Relaxed structures from a DFT study of one Au atom on free-standing monolayer 1H-MoSe2 with two Se vacancies, one in each face and as close as they can be

They can include metastable forms and reference structures, such as a clean host or a free molecule. Learned potentials proposed many of the starting structures, and made any amorphous part.

A slab (AuMo27Se52, net moment 1 μB), relaxed in r2SCAN+rVV10:
80
Lattice="14.8664 8.5831 0 -14.8664 8.5831 0 0 0 17" pbc="T T F"
Se 1.574 2.727 6.631
Se -1.611 2.779 6.616
Se 4.927 2.845 6.596
Se -4.942 2.857 6.6
Se -6.618 5.727 6.591
Se -3.299 5.702 6.595
Se -0.004 5.685 6.607
Se 3.284 5.68 6.594
Se 6.614 5.721 6.589
Se 9.954 5.747 6.602
Se -11.715 8.581 6.63
Se -8.304 8.588 6.595
Se -4.961 8.591 6.59
Se -1.653 8.579 6.592
Se 1.65 8.572 6.591
Se 4.958 8.575 6.589
Se 8.299 8.589 6.594
Se 11.704 8.615 6.645
Se 6.602 11.447 6.592
Se -6.605 11.452 6.59
Se -3.278 11.477 6.595
Se 0.003 11.46 6.6
Se 3.288 11.459 6.594
Se 4.922 14.321 6.607
Se -1.553 14.415 6.646
Se 1.601 14.384 6.615
Mo -6.608 3.817 8.248
Mo 6.598 3.81 8.244
Mo -4.957 6.675 8.244
Mo 4.948 6.659 8.241
Mo 8.277 6.679 8.247
Mo -6.626 9.54 8.242
Mo 0.001 9.536 8.248
Mo 3.301 9.536 8.243
Mo 6.62 9.532 8.243
Mo -3.302 9.551 8.244
Mo -4.944 12.413 8.248
Mo -1.498 0.954 8.319
Mo -3.294 3.799 8.262
Mo -0.013 3.776 8.281
Mo 3.275 3.77 8.259
Mo -8.277 6.68 8.251
Mo -1.654 6.665 8.252
Mo 1.646 6.659 8.25
Mo 11.607 6.703 8.276
Mo -13.407 9.42 8.308
Mo -9.964 9.535 8.26
Mo 9.947 9.547 8.262
Mo -1.625 12.427 8.262
Mo 1.643 12.416 8.262
Mo 4.945 12.402 8.251
Mo 3.265 15.267 8.282
Mo 0.082 15.397 8.318
Se 1.614 2.783 9.926
Se -4.96 2.866 9.911
Se 4.945 2.856 9.908
Se -6.613 5.729 9.902
Se -3.309 5.72 9.908
Se -0.003 5.715 9.916
Se 3.295 5.696 9.903
Se 6.61 5.721 9.896
Se 9.929 5.734 9.911
Se -11.647 8.589 9.928
Se -8.286 8.59 9.903
Se -4.962 8.592 9.894
Se -1.656 8.583 9.901
Se 1.654 8.575 9.901
Se 4.959 8.573 9.893
Se 8.279 8.586 9.904
Se 11.635 8.606 9.923
Se -6.607 11.448 9.897
Se 0.002 11.44 9.911
Se 3.298 11.441 9.907
Se 6.604 11.44 9.901
Se -3.291 11.462 9.905
Se 4.948 14.306 9.916
Se -1.595 14.361 9.921
Se -1.647 2.835 9.952
Se 1.632 14.324 9.953
Au 14.841 8.57 10.411

A slab (AuMo27Se52, net moment 1 μB), relaxed in r2SCAN+rVV10:
80
Lattice="14.8664 8.5831 0 -14.8664 8.5831 0 0 0 17" pbc="T T F"
Se -1.588 2.79 6.613
Se 1.585 2.789 6.613
Se -4.932 2.875 6.595
Se 4.93 2.875 6.595
Se -6.619 5.748 6.588
Se -3.294 5.718 6.594
Se -0.001 5.715 6.608
Se 3.291 5.717 6.594
Se 6.617 5.748 6.588
Se -9.955 5.767 6.603
Se 9.952 5.767 6.603
Se -11.731 8.627 6.644
Se -8.309 8.612 6.592
Se -4.964 8.607 6.588
Se -1.654 8.599 6.592
Se 1.651 8.598 6.592
Se 4.962 8.606 6.588
Se 8.307 8.612 6.592
Se 11.728 8.627 6.644
Se -6.606 11.473 6.589
Se -3.286 11.488 6.595
Se -0.001 11.477 6.601
Se 3.283 11.488 6.595
Se 6.604 11.473 6.589
Se -1.577 14.411 6.632
Se 1.575 14.41 6.631
Mo -6.603 3.837 8.243
Mo 6.6 3.837 8.243
Mo -8.282 6.703 8.247
Mo -4.956 6.691 8.241
Mo 4.954 6.691 8.241
Mo 8.279 6.703 8.247
Mo -6.628 9.559 8.24
Mo -3.306 9.565 8.244
Mo -0.001 9.556 8.25
Mo 3.303 9.565 8.244
Mo 6.626 9.559 8.24
Mo -4.946 12.431 8.248
Mo 4.943 12.431 8.248
Mo -1.444 0.957 8.31
Mo 1.44 0.954 8.31
Mo -3.283 3.81 8.259
Mo -0.002 3.806 8.283
Mo 3.28 3.81 8.259
Mo -11.612 6.713 8.277
Mo -1.653 6.687 8.251
Mo 1.65 6.687 8.252
Mo 11.61 6.714 8.277
Mo -9.964 9.566 8.258
Mo 9.961 9.566 8.258
Mo -1.636 12.438 8.264
Mo 1.634 12.438 8.264
Mo 0 15.396 8.324
Se -1.631 2.842 9.946
Se 1.628 2.841 9.945
Se -4.951 2.884 9.906
Se 4.949 2.884 9.906
Se -6.616 5.748 9.897
Se -3.306 5.733 9.904
Se -0.001 5.744 9.918
Se 3.304 5.732 9.904
Se 6.613 5.748 9.897
Se -9.928 5.753 9.911
Se 9.926 5.754 9.911
Se -11.661 8.625 9.913
Se -8.291 8.611 9.901
Se -4.967 8.606 9.893
Se -1.659 8.602 9.903
Se 1.657 8.602 9.903
Se 4.964 8.605 9.893
Se 8.288 8.611 9.901
Se 11.658 8.626 9.913
Se -6.609 11.468 9.896
Se -3.3 11.472 9.906
Se -0.001 11.458 9.913
Se 3.297 11.471 9.906
Se 6.607 11.468 9.896
Se -1.617 14.356 9.94
Se 1.616 14.355 9.94
Au -0.002 0.003 10.412
